Relaxed structures from a DFT study of B on C's site next to a vacancy of C in SiC (F-43m)

They can include metastable forms and reference structures, such as a clean host or a free molecule. Learned potentials proposed many of the starting structures, and made any amorphous part.

A periodic cell (BC126Si128, charge +1), relaxed in DD-r2SCAN (15.3% exact exchange):
255
Lattice="-8.6887 8.6887 8.6887 8.6887 -8.6887 8.6887 8.6887 8.6887 -8.6887" pbc="T T T"
Si 8.644 6.558 -6.472
Si 6.51 8.696 -6.507
C 5.432 7.6 -5.433
C 5.429 11.946 -5.43
Si 8.688 4.343 -4.33
Si 6.51 6.524 -4.339
Si 8.679 8.696 -4.339
Si 4.34 13.031 -4.339
C 3.259 3.261 -3.26
C 7.603 3.259 -3.259
C 11.944 3.258 -3.26
C 5.433 5.43 -3.262
C 9.775 5.43 -3.259
C 3.258 7.602 -3.259
C 7.604 7.6 -3.261
C 5.43 9.772 -3.259
Si 4.348 2.178 -2.176
Si 8.691 2.175 -2.168
Si 13.034 2.17 -2.169
Si 2.173 4.347 -2.172
Si 6.517 4.346 -2.17
Si 10.861 4.344 -2.166
Si 4.344 6.518 -2.172
Si 8.688 6.517 -2.167
Si 2.171 8.687 -2.172
Si 6.515 8.69 -2.17
Si 4.343 10.864 -2.172
C 3.259 1.092 -1.087
C 7.608 1.094 -1.087
C 11.947 1.085 -1.086
C 1.085 3.261 -1.086
C 5.431 3.26 -1.087
C 9.777 3.26 -1.086
C 3.259 5.431 -1.088
C 7.603 5.431 -1.086
C 11.945 5.43 -1.086
C 1.085 7.601 -1.086
C 5.43 7.602 -1.087
C 3.256 9.774 -1.085
C 7.61 9.765 -1.086
C 5.45 11.922 -1.079
B 3.234 14.084 -1.062
Si 4.362 0.02 -0.01
Si 8.688 0.001 0
Si 13.031 -0.001 0.001
Si 2.172 2.181 -0.001
Si 6.52 2.177 -0.002
Si 10.861 2.172 0.003
Si 4.344 4.347 -0.001
Si 8.689 4.345 0.002
Si 2.172 6.515 -0.001
Si 6.515 6.517 0.001
Si 4.344 8.687 0.001
Si 2.17 10.845 0.001
C 3.254 -1.054 1.115
C 7.604 -1.084 1.088
C 1.083 1.096 1.089
C 5.432 1.093 1.091
C 9.774 1.085 1.085
C 14.121 1.083 1.085
C 3.258 3.261 1.087
C 7.602 3.26 1.086
C 11.947 3.257 1.087
C 1.086 5.431 1.085
C 5.428 5.431 1.084
C 9.775 5.43 1.087
C 3.258 7.601 1.087
C 7.602 7.602 1.086
C 1.083 9.768 1.088
C 5.429 9.771 1.088
C -1.085 11.946 1.098
C 3.252 11.926 1.1
C -1.076 16.285 1.076
Si 8.688 -2.172 2.173
Si 13.027 -2.172 2.172
Si 2.172 0.03 2.18
Si 6.518 0 2.171
Si 10.859 -0.003 2.169
Si -0.003 2.183 2.175
Si 4.344 2.179 2.174
Si 8.687 2.171 2.17
Si 13.031 2.172 2.175
Si -2.176 4.346 2.175
Si 2.171 4.347 2.174
Si 6.512 4.346 2.168
Si 10.86 4.343 2.175
Si -0.001 6.513 2.173
Si 4.344 6.515 2.173
Si 8.687 6.517 2.172
Si 2.172 8.679 2.175
Si 6.518 8.685 2.175
Si -0.002 10.84 2.173
Si 4.352 10.84 2.191
Si 2.233 12.953 2.237
C 1.096 -1.093 3.248
C -1.078 14.108 3.25
C 3.244 14.129 3.242
C 7.609 -3.259 3.266
C 11.946 -3.258 3.257
C 5.426 -1.085 3.258
C 9.774 -1.087 3.258
C -1.086 1.086 3.257
C 3.256 1.096 3.266
C 7.601 1.085 3.259
C 11.946 1.077 3.251
C 1.085 3.262 3.261
C 5.429 3.26 3.26
C 9.771 3.254 3.255
C -1.086 5.431 3.257
C 3.259 5.431 3.261
C 7.594 5.43 3.251
C 11.945 5.43 3.261
C -3.259 7.604 3.258
C 1.085 7.6 3.26
C 5.43 7.6 3.261
C -1.087 9.773 3.259
C 3.257 9.764 3.267
C -3.258 11.948 3.257
C 1.073 11.946 3.256
C 5.431 11.944 3.261
Si 8.692 -4.343 4.348
Si 13.03 -4.343 4.343
Si 6.517 -2.173 4.342
Si 10.859 -2.172 4.345
Si 4.342 0.002 4.344
Si 8.685 -0.003 4.343
Si 13.03 0.001 4.345
Si -2.176 2.176 4.348
Si 2.17 2.18 4.349
Si 6.512 2.169 4.341
Si 10.86 2.162 4.334
Si -0.004 4.346 4.347
Si 4.344 4.344 4.346
Si 8.679 4.344 4.33
Si -2.173 6.515 4.344
Si 2.17 6.514 4.348
Si 6.518 6.516 4.343
Si -0.001 8.683 4.346
Si -2.173 10.861 4.345
Si 4.351 13.021 4.348
Si 2.17 -2.172 4.354
Si 4.346 8.68 4.352
Si 2.182 10.845 4.356
C 7.6 -5.428 5.431
C 5.423 -3.257 5.425
C 9.776 -3.258 5.432
C 3.256 -1.088 5.427
C 7.599 -1.088 5.43
C 1.087 1.083 5.427
C 5.427 1.085 5.431
C 9.772 1.083 5.431
C 11.94 3.233 5.41
C -1.087 3.257 5.431
C 3.258 3.261 5.434
C 7.599 3.255 5.43
C -3.254 5.432 5.425
C 1.084 5.43 5.433
C 5.435 5.432 5.437
C 9.75 5.427 5.406
C -1.086 7.604 5.43
C 3.258 7.599 5.435
C 7.602 7.603 5.434
C -3.257 9.779 5.428
C 1.084 9.775 5.43
C 5.43 9.773 5.433
Si 8.686 -6.51 6.516
Si 6.514 -4.345 6.516
Si 4.34 -2.174 6.518
Si 8.687 -2.174 6.516
Si 2.17 -0.001 6.518
Si 6.508 -0.009 6.514
Si -0.004 2.172 6.517
Si 4.34 2.17 6.515
Si 8.669 2.151 6.508
Si -2.179 4.343 6.52
Si 2.168 4.345 6.518
Si 6.512 4.333 6.509
Si 10.837 4.324 6.48
Si -4.338 6.545 6.51
Si -0.004 6.516 6.518
Si 4.342 6.514 6.52
Si 8.698 6.518 6.502
Si -2.164 8.698 6.517
Si 2.172 8.685 6.52
Si 6.517 8.69 6.518
C 7.594 -7.593 7.604
C 5.426 -5.428 7.602
C 7.599 -3.258 7.601
C 1.088 -1.089 7.603
C 5.425 -1.09 7.602
C 3.257 1.085 7.602
C 7.593 1.075 7.603
C 9.76 3.237 7.608
C 1.084 3.257 7.602
C 5.432 3.258 7.604
C -1.089 5.43 7.604
C 3.257 5.43 7.603
C 7.618 5.44 7.616
C -3.241 7.625 7.604
C 1.084 7.603 7.603
C 5.433 7.601 7.605
Si 8.623 4.265 8.627
Si -6.427 6.654 8.599
Si 8.68 -8.659 8.688
Si 6.512 -6.509 8.69
Si 4.342 -4.344 8.692
Si 8.687 -4.342 8.689
Si 2.172 -2.173 8.691
Si 6.512 -2.175 8.69
Si 0.003 -0.003 8.69
Si 4.34 -0.003 8.688
Si 8.685 -0.01 8.688
Si -2.162 2.162 8.689
Si 2.169 2.172 8.688
Si 6.504 2.157 8.679
Si -4.309 4.324 8.712
Si -0.003 4.343 8.689
Si 4.338 4.344 8.687
Si -2.171 6.519 8.69
Si 2.169 6.515 8.688
Si 6.506 6.517 8.69
C 7.599 -5.427 9.775
C 5.427 -3.258 9.776
C 3.258 -1.086 9.776
C 7.6 -1.089 9.775
C 1.086 1.085 9.774
C 5.43 1.086 9.776
C -1.084 3.254 9.778
C 3.257 3.26 9.772
C -3.235 5.427 9.799
C 1.084 5.43 9.774
C 5.431 5.43 9.774
C 3.257 7.6 9.772
Si 4.342 -2.173 10.864
Si 2.171 0.001 10.86
Si 6.514 -0.005 10.861
Si 0.002 2.171 10.862
Si 4.34 2.175 10.858
Si -2.158 4.344 10.87
Si 2.169 4.345 10.859
Si 6.502 4.343 10.861
Si -4.331 6.518 10.851
C 1.084 -1.084 11.945
C -1.087 1.085 11.948
C 3.258 1.094 11.94
C 1.086 3.26 11.947
Si 2.17 -2.17 13.031
Si 0 0 13.031
Si 4.343 0.009 13.024
Si -2.169 2.169 13.037
Si 2.173 2.177 13.029
C 3.256 -1.064 14.101
C 1.081 1.093 14.117
Si 2.181 0.02 15.187
C 1.056 -1.054 16.295

A periodic cell (BC126Si128, net moment 1 μB), relaxed in DD-r2SCAN (15.3% exact exchange):
255
Lattice="-8.6887 8.6887 8.6887 8.6887 -8.6887 8.6887 8.6887 8.6887 -8.6887" pbc="T T T"
C 7.602 7.608 -7.599
Si 8.684 6.517 -6.511
Si 6.516 8.69 -6.515
C 7.599 5.431 -5.427
Si 6.515 6.513 -4.346
Si 6.514 10.859 -4.34
C 7.609 3.266 -3.263
C 5.428 5.43 -3.261
C 9.798 5.432 -3.281
C 7.608 7.595 -3.264
C 5.434 9.758 -3.262
C 3.267 11.922 -3.267
Si 4.342 2.185 -2.178
Si 8.697 2.185 -2.175
Si 6.52 4.348 -2.177
Si 10.871 4.347 -2.18
Si 4.34 6.513 -2.177
Si 8.702 6.514 -2.184
Si 6.521 8.674 -2.177
Si 4.342 10.838 -2.18
Si 2.197 13.009 -2.146
C 3.252 1.109 -1.092
C 7.613 1.108 -1.087
C 11.946 1.087 -1.087
C 5.431 3.267 -1.089
C 9.784 3.267 -1.091
C 3.25 5.43 -1.093
C 7.612 5.431 -1.094
C 5.431 7.593 -1.089
C 7.618 9.745 -1.09
C 3.257 9.759 -1.086
C 1.076 11.922 -1.077
C 5.468 11.883 -1.088
Si 4.336 0.038 -0.007
Si 8.694 0.021 -0.003
Si 13.033 0 0.001
Si 2.166 2.185 -0.002
Si 6.52 2.189 0
Si 10.866 2.179 0
Si 4.341 4.348 -0.003
Si 8.697 4.349 -0.001
Si 2.167 6.513 -0.003
Si 6.521 6.512 -0.002
Si 4.343 8.674 0
Si 8.7 8.671 -0.001
Si 2.163 10.838 -0.001
Si 6.535 10.811 -0.006
Si 4.371 12.888 0.028
Si 0.009 13.032 0.005
C 7.606 -1.055 1.101
C 3.247 -1.021 1.094
C 1.079 1.104 1.089
C 5.432 1.107 1.089
C 9.777 1.096 1.088
C 14.118 1.087 1.086
C 3.254 3.267 1.087
C 7.608 3.268 1.087
C 11.95 3.261 1.088
C 1.083 5.43 1.084
C 5.43 5.43 1.086
C 9.782 5.43 1.088
C 3.255 7.593 1.087
C 7.609 7.592 1.087
C 1.081 9.758 1.091
C 5.434 9.751 1.091
C -1.085 11.944 1.088
C 3.256 11.883 1.125
C 1.071 14.123 1.11
Si 4.367 -2.064 2.134
Si 2.165 0.034 2.185
Si 6.523 0.037 2.18
Si 10.858 -0.002 2.169
Si -0.006 2.181 2.176
Si 4.343 2.189 2.177
Si 8.695 2.186 2.176
Si 13.033 2.171 2.175
Si -2.175 4.345 2.175
Si 2.166 4.348 2.176
Si 6.52 4.35 2.176
Si 10.868 4.347 2.179
Si -0.003 6.513 2.172
Si 4.341 6.512 2.177
Si 8.696 6.512 2.178
Si -2.172 8.69 2.172
Si 2.167 8.674 2.177
Si 6.52 8.671 2.177
Si 4.337 10.811 2.191
Si 0.004 10.859 2.171
Si -2.17 13.034 2.171
Si 2.181 13.031 2.155
C 1.091 -1.078 3.255
C 5.445 -1.055 3.263
C 9.763 -1.09 3.253
C 14.118 -1.089 3.255
C -1.086 1.088 3.261
C 3.257 1.108 3.27
C 7.608 1.105 3.265
C 11.945 1.077 3.253
C -3.257 3.256 3.261
C 1.08 3.265 3.266
C 5.431 3.268 3.264
C 9.782 3.262 3.263
C -1.083 5.431 3.256
C 3.25 5.431 3.269
C 7.608 5.429 3.265
C -3.255 7.608 3.259
C 1.08 7.595 3.265
C 5.431 7.592 3.265
C 3.253 9.745 3.275
C -1.084 9.777 3.259
C 7.604 9.762 3.261
C 1.097 11.948 3.255
C 5.417 11.909 3.268
Si 2.195 -2.161 4.317
Si 6.508 -2.172 4.333
Si 10.853 -2.174 4.337
Si 0.002 0.001 4.345
Si 8.687 0.003 4.343
Si 13.031 -0.008 4.339
Si 10.865 2.166 4.343
Si -2.167 6.517 4.341
Si 0 8.69 4.347
Si -2.169 10.87 4.339
Si 2.175 10.856 4.342
Si 0.008 13.035 4.335
Si 4.341 0.021 4.35
Si 2.169 2.185 4.354
Si 6.52 2.186 4.352
Si -4.34 4.343 4.354
Si -0.01 4.346 4.353
Si 4.342 4.349 4.353
Si 8.7 4.348 4.357
Si 2.16 6.514 4.358
Si 6.522 6.512 4.353
Si 4.342 8.671 4.356
Si 8.694 8.68 4.35
Si 6.52 10.84 4.352
C 11.942 -5.424 5.423
C 5.429 -3.259 5.42
C 9.754 -3.26 5.411
C 3.266 -1.083 5.422
C 7.597 -1.09 5.42
C 11.941 -1.092 5.425
C 1.087 1.088 5.432
C 5.431 1.096 5.434
C 9.773 1.082 5.43
C -1.09 3.259 5.442
C 3.253 3.267 5.441
C 7.607 3.262 5.438
C -3.235 5.435 5.417
C 5.432 5.43 5.439
C 9.786 5.426 5.443
C -1.09 7.61 5.436
C 3.253 7.593 5.443
C 7.607 7.598 5.437
C -3.257 9.792 5.424
C 1.087 9.776 5.432
C 5.429 9.763 5.436
C 3.263 11.95 5.419
C 1.063 5.432 5.454
Si 8.686 -6.516 6.515
Si 6.513 -4.345 6.513
Si 10.85 -4.343 6.506
Si 4.346 -2.172 6.512
Si 8.68 -2.174 6.51
Si 2.175 0 6.514
Si 6.513 -0.002 6.514
Si 10.856 -0.007 6.513
Si -0.003 2.167 6.52
Si 4.343 2.179 6.522
Si 8.687 2.166 6.522
Si -2.19 4.342 6.526
Si 2.164 4.347 6.527
Si 6.523 4.347 6.524
Si -4.317 6.54 6.506
Si -0.028 6.527 6.54
Si 4.344 6.513 6.525
Si 8.703 6.516 6.527
Si -6.515 8.69 6.519
Si -2.16 8.722 6.51
Si 2.169 8.688 6.52
Si 6.52 8.683 6.522
Si 4.346 10.86 6.513
C 7.596 -7.595 7.603
C 5.428 -5.429 7.6
C 9.767 -5.424 7.598
C 3.264 -3.258 7.599
C 7.596 -3.258 7.598
C 1.098 -1.095 7.598
C 5.428 -1.087 7.599
C 9.769 -1.092 7.598
C 3.257 1.087 7.602
C 7.597 1.077 7.601
C 1.074 3.261 7.609
C 5.432 3.26 7.607
C 3.253 5.43 7.609
C 7.609 5.431 7.609
C 1.077 7.605 7.611
C 5.431 7.6 7.608
C -3.251 7.668 7.592
B -5.352 5.438 7.682
C -1.15 5.438 7.662
Si 8.684 -8.678 8.69
Si 6.513 -6.513 8.689
Si 4.346 -4.343 8.689
Si 8.683 -4.342 8.687
Si 2.18 -2.176 8.689
Si 6.513 -2.173 8.689
Si 4.344 0 8.69
Si 8.683 -0.008 8.687
Si 2.168 2.171 8.691
Si 6.518 2.171 8.69
Si -0.014 4.342 8.699
Si 4.344 4.345 8.691
Si -6.528 6.54 8.717
Si 2.167 6.516 8.691
Si 6.522 6.517 8.692
Si -2.211 6.625 8.712
C 7.598 -5.426 9.775
C 5.43 -3.258 9.776
C 3.263 -1.089 9.776
C 7.599 -1.089 9.775
C 1.09 1.074 9.774
C 5.43 1.087 9.774
C -1.077 3.221 9.762
C 3.255 3.26 9.773
C 1.075 5.43 9.774
C 5.431 5.431 9.775
C 3.254 7.602 9.773
Si -2.208 4.25 10.825
Si 4.347 -2.172 10.867
Si 2.177 -0.006 10.865
Si 0.007 2.152 10.865
Si 4.343 2.175 10.858
Si 2.168 4.344 10.858
Si -0.012 6.517 10.853
Si 4.344 6.516 10.858
C 3.258 1.094 11.941
C 1.079 3.256 11.94
C 5.43 3.262 11.943
C -5.372 5.438 11.884
C -1.139 5.421 11.895
C 3.253 5.431 11.942
C 3.264 -3.258 11.954
C 1.092 -1.091 11.952
Si 2.182 -2.172 13.048
Si 4.345 0.011 13.029
Si 2.169 2.173 13.031
Si -4.335 4.342 13.019
Si -0.023 4.335 13.011
Si 4.342 4.347 13.028
C 3.266 -1.063 14.108
C 1.085 1.089 14.118
C -1.094 3.256 14.112
C 1.074 -1.063 16.3

A periodic cell (BC126Si128, charge -1), relaxed in DD-r2SCAN (15.3% exact exchange):
255
Lattice="-8.6887 8.6887 8.6887 8.6887 -8.6887 8.6887 8.6887 8.6887 -8.6887" pbc="T T T"
C 7.607 7.609 -7.598
Si 8.695 6.517 -6.514
Si 6.518 8.69 -6.515
C 7.605 5.431 -5.432
C 5.431 11.944 -5.423
Si 6.519 6.511 -4.352
Si 6.513 10.858 -4.333
C 7.614 3.271 -3.268
C 5.428 5.431 -3.266
C 9.815 5.435 -3.297
C 7.613 7.59 -3.271
C 5.434 9.748 -3.265
C 3.273 11.92 -3.258
Si 4.339 2.195 -2.184
Si 8.699 2.19 -2.176
Si 10.879 4.349 -2.19
Si 6.523 4.351 -2.182
Si 4.338 6.511 -2.181
Si 8.714 6.511 -2.195
Si 6.524 8.665 -2.183
Si 4.349 10.831 -2.172
Si 2.232 13.014 -2.111
C 3.244 1.131 -1.099
C 7.616 1.122 -1.088
C 11.945 1.088 -1.087
C 5.431 3.275 -1.092
C 9.79 3.273 -1.094
C 3.244 5.43 -1.099
C 7.619 5.432 -1.099
C 5.431 7.586 -1.092
C 3.256 9.748 -1.087
C 7.627 9.723 -1.097
C 5.473 11.848 -1.093
C 1.084 11.92 -1.07
Si 0.002 0.012 0.003
Si 8.689 0.031 0.004
Si 13.031 0 0.002
Si 4.327 0.063 -0.016
Si 2.159 2.195 -0.003
Si 6.522 2.197 0
Si 10.869 2.184 0
Si 4.338 4.352 -0.005
Si 8.702 4.352 -0.003
Si 2.162 6.511 -0.005
Si 6.524 6.509 -0.005
Si 4.342 8.667 0
Si 8.707 8.66 -0.003
Si 2.17 10.831 0.006
Si 6.544 10.789 -0.015
Si 0.02 13.032 0.009
Si 4.495 12.859 0.153
C 11.939 -1.086 1.085
C 3.237 -0.979 1.09
C 7.613 -1.019 1.104
C 1.073 1.117 1.089
C 5.433 1.124 1.09
C 9.782 1.108 1.088
C 14.118 1.087 1.087
C 3.25 3.275 1.088
C 7.612 3.276 1.088
C 11.955 3.264 1.089
C 1.077 5.431 1.085
C 5.43 5.431 1.087
C 9.789 5.431 1.089
C 3.251 7.586 1.088
C 7.613 7.585 1.088
C 1.077 9.748 1.091
C 5.435 9.736 1.092
C 3.249 11.848 1.13
C -1.081 11.944 1.088
C 1.082 14.124 1.11
Si 4.464 -2.019 2.027
Si 2.207 13.029 2.144
Si 2.167 0.047 2.18
Si 10.852 0.001 2.169
Si 6.532 0.059 2.189
Si -0.01 2.187 2.178
Si 4.342 2.197 2.179
Si 8.702 2.196 2.18
Si 13.034 2.171 2.178
Si -2.177 4.346 2.179
Si 10.874 4.35 2.183
Si 2.161 4.351 2.18
Si 6.524 4.353 2.181
Si -0.009 6.511 2.176
Si 4.338 6.509 2.181
Si 8.702 6.51 2.182
Si -2.172 8.69 2.175
Si 2.16 8.665 2.181
Si 6.522 8.663 2.179
Si 4.327 10.789 2.201
Si 0.01 10.858 2.171
Si -2.167 13.034 2.168
C 1.099 -1.074 3.249
C 9.754 -1.09 3.249
C 14.118 -1.092 3.252
C 5.447 -1.019 3.269
C -1.085 1.089 3.263
C 3.255 1.122 3.273
C 7.615 1.126 3.273
C 11.944 1.077 3.255
C 1.075 3.271 3.271
C 5.431 3.276 3.269
C 9.789 3.268 3.269
C -1.089 5.431 3.262
C 3.243 5.432 3.276
C 7.615 5.429 3.272
C -3.255 7.609 3.264
C 1.072 7.59 3.27
C 5.431 7.585 3.27
C 3.246 9.723 3.284
C 7.607 9.749 3.264
C -1.083 9.778 3.261
C 1.106 11.949 3.251
C 5.414 11.87 3.28
Si 2.227 -2.162 4.285
Si 6.496 -2.169 4.308
Si 10.843 -2.174 4.33
Si 0.008 -0.001 4.342
Si 4.347 0.031 4.346
Si 8.685 0.007 4.342
Si 13.03 -0.011 4.338
Si -4.343 8.7 4.348
Si -2.168 10.876 4.336
Si 2.176 10.853 4.341
Si 0.018 13.036 4.328
Si 2.167 2.19 4.356
Si 6.523 2.196 4.359
Si 10.87 2.169 4.351
Si -4.336 4.344 4.366
Si -0.018 4.348 4.364
Si 4.34 4.352 4.359
Si 8.713 4.351 4.37
Si -2.171 6.517 4.353
Si 2.148 6.511 4.371
Si 6.525 6.51 4.359
Si -0.004 8.688 4.354
Si 4.34 8.66 4.364
Si 8.696 8.676 4.353
Si 6.515 10.828 4.351
C 11.937 -5.417 5.417
C 5.429 -3.259 5.411
C 9.737 -3.262 5.395
C 3.272 -1.08 5.415
C 7.592 -1.09 5.411
C 11.937 -1.097 5.421
C 1.088 1.088 5.432
C 5.431 1.108 5.439
C 9.774 1.082 5.432
C 3.249 3.273 5.447
C 7.612 3.268 5.446
C -3.236 5.436 5.429
C 5.432 5.431 5.446
C -5.419 7.624 5.431
C -1.096 7.615 5.445
C 7.612 7.593 5.444
C 5.429 9.75 5.442
C -3.257 9.806 5.419
C 1.086 9.777 5.434
C 3.268 11.95 5.411
C -1.095 3.26 5.452
C 1.046 5.435 5.472
C 9.804 5.425 5.461
C 3.248 7.587 5.451
Si 6.509 -4.344 6.503
Si 10.838 -4.339 6.495
Si 4.35 -2.172 6.503
Si 8.673 -2.174 6.5
Si 2.179 -0.003 6.508
Si 6.512 0 6.509
Si 10.856 -0.011 6.513
Si -0.005 2.164 6.522
Si 4.343 2.184 6.526
Si 8.694 2.169 6.527
Si 2.153 4.349 6.536
Si 6.526 4.35 6.532
Si -4.309 6.543 6.537
Si 4.341 6.51 6.533
Si 8.713 6.515 6.536
Si -6.513 8.694 6.521
Si -2.165 8.735 6.513
Si 2.163 8.686 6.525
Si 6.521 8.678 6.527
Si 4.346 10.858 6.508
Si -2.202 4.34 6.553
Si -0.06 6.526 6.573
C 7.598 -7.596 7.604
C 5.428 -5.43 7.597
C 9.759 -5.417 7.594
C 3.27 -3.259 7.594
C 7.591 -3.257 7.594
C 1.106 -1.101 7.594
C 5.428 -1.086 7.596
C 9.764 -1.097 7.594
C 3.256 1.088 7.602
C 7.598 1.077 7.601
C 1.065 3.262 7.614
C 5.432 3.264 7.612
C 3.249 5.43 7.616
C 7.614 5.431 7.616
C -7.604 7.624 7.616
C 1.069 7.609 7.618
C 5.431 7.597 7.613
C -3.256 7.71 7.584
B -5.291 5.411 7.744
C -1.197 5.451 7.709
Si 6.513 -6.513 8.687
Si 4.349 -4.343 8.687
Si 8.676 -4.339 8.685
Si 2.187 -2.178 8.687
Si 6.51 -2.173 8.687
Si 4.345 0 8.688
Si 8.68 -0.011 8.688
Si 2.163 2.169 8.692
Si 6.52 2.171 8.691
Si -0.04 4.339 8.71
Si 4.341 4.346 8.695
Si -6.497 6.543 8.726
Si 2.157 6.517 8.696
Si 6.525 6.516 8.696
Si -2.318 6.669 8.81
C 7.593 -5.423 9.776
C 5.43 -3.258 9.777
C 3.268 -1.091 9.777
C 7.595 -1.092 9.776
C 1.097 1.061 9.775
C 5.43 1.087 9.775
C -1.066 3.181 9.76
C 3.251 3.259 9.774
C 1.065 5.43 9.775
C 5.431 5.431 9.776
Si -2.304 4.194 10.73
Si -0.038 6.519 10.842
Si 4.35 -2.172 10.871
Si 2.181 -0.011 10.867
Si 0.006 2.139 10.861
Si 4.342 2.175 10.859
Si 2.157 4.344 10.855
Si 4.341 6.516 10.856
C -1.185 5.407 11.849
C -5.326 5.451 11.838
C 3.258 1.093 11.944
C 1.072 3.252 11.935
C 5.43 3.266 11.939
C 3.249 5.432 11.937
C 3.27 -3.257 11.96
C 1.098 -1.096 11.958
Si 2.164 2.175 13.028
Si -4.325 4.339 12.994
Si -0.054 4.337 12.98
Si 4.339 4.35 13.022
Si 2.19 -2.173 13.059
C 1.084 1.09 14.118
C -1.099 3.252 14.107
Si -0.006 2.175 15.199
